Relaxed structures: Pm-3m BaZrO3(110) on Pnma LaInO3(001)

2 cells of BaZrO3(110) on 1 of LaInO3(001), with [1-10] along [100]; the film is strained by +0.1% and −1.9% in the plane and +0.6% along its normal. The learned potential PET-MAD placed the film on the substrate, for up to three pairs of terminations. DFT then relaxed up to 6 Å on each side of the interface, with the rest of the substrate held and the rest of the film rigid, and the same atoms of each slab alone.

The strained slab of Pm-3m BaZrO3(110) alone (14 Ba, 42 O and 14 Zr atoms), relaxed in r2SCAN+rVV10:
70
Lattice="5.9405 0 0 0 8.2268 0 0 0 33.6" pbc="T T F"
O 1.121 0 6.796
O 1.121 4.114 6.796
O 3.152 2.057 7.675
O 3.15 6.17 7.677
Ba 5.844 2.057 7.79
Ba 5.844 6.17 7.79
Zr 2.718 0.001 7.859
Zr 2.718 4.113 7.859
O 4.533 0 9.239
O 4.533 4.114 9.239
O 1.626 0.002 9.505
O 1.627 4.112 9.505
Zr 5.878 0 10.819
O 5.939 2.057 10.825
Zr 5.878 4.113 10.819
O 0 6.17 10.824
Ba 2.938 2.057 10.869
Ba 2.938 6.17 10.868
O 1.46 0 12.326
O 4.43 0 12.326
O 1.46 4.113 12.326
O 4.43 4.113 12.326
Zr 2.945 0 13.818
O 2.945 2.056 13.818
Ba 5.915 2.056 13.818
Zr 2.945 4.113 13.818
O 2.945 6.17 13.818
Ba 5.915 6.17 13.818
O 1.46 0 15.31
O 4.43 0 15.31
O 1.46 4.113 15.31
O 4.43 4.113 15.31
Zr 5.915 0 16.801
Ba 2.945 2.056 16.801
O 5.915 2.056 16.801
Zr 5.915 4.113 16.801
Ba 2.945 6.17 16.801
O 5.915 6.17 16.801
O 1.46 0 18.293
O 4.43 0 18.293
O 1.46 4.113 18.293
O 4.43 4.113 18.293
Zr 2.945 0 19.785
O 2.945 2.056 19.785
Ba 5.915 2.056 19.785
Zr 2.945 4.113 19.785
O 2.945 6.17 19.785
Ba 5.915 6.17 19.785
O 1.46 0 21.276
O 4.43 0 21.276
O 1.46 4.113 21.276
O 4.43 4.113 21.276
Ba 2.935 2.058 22.735
Ba 2.935 6.171 22.735
Zr 5.874 0.001 22.783
O 0.007 2.058 22.785
Zr 5.874 4.115 22.783
O 0.007 6.171 22.785
O 1.622 4.112 24.105
O 1.622 8.225 24.105
O 4.53 0.001 24.36
O 4.53 4.115 24.36
Zr 2.702 0.001 25.754
Ba 5.836 2.06 25.795
Zr 2.702 4.115 25.754
Ba 5.836 6.173 25.795
O 3.144 2.059 25.936
O 3.144 6.172 25.936
O 1.1 0.001 26.813
O 1.1 4.114 26.813
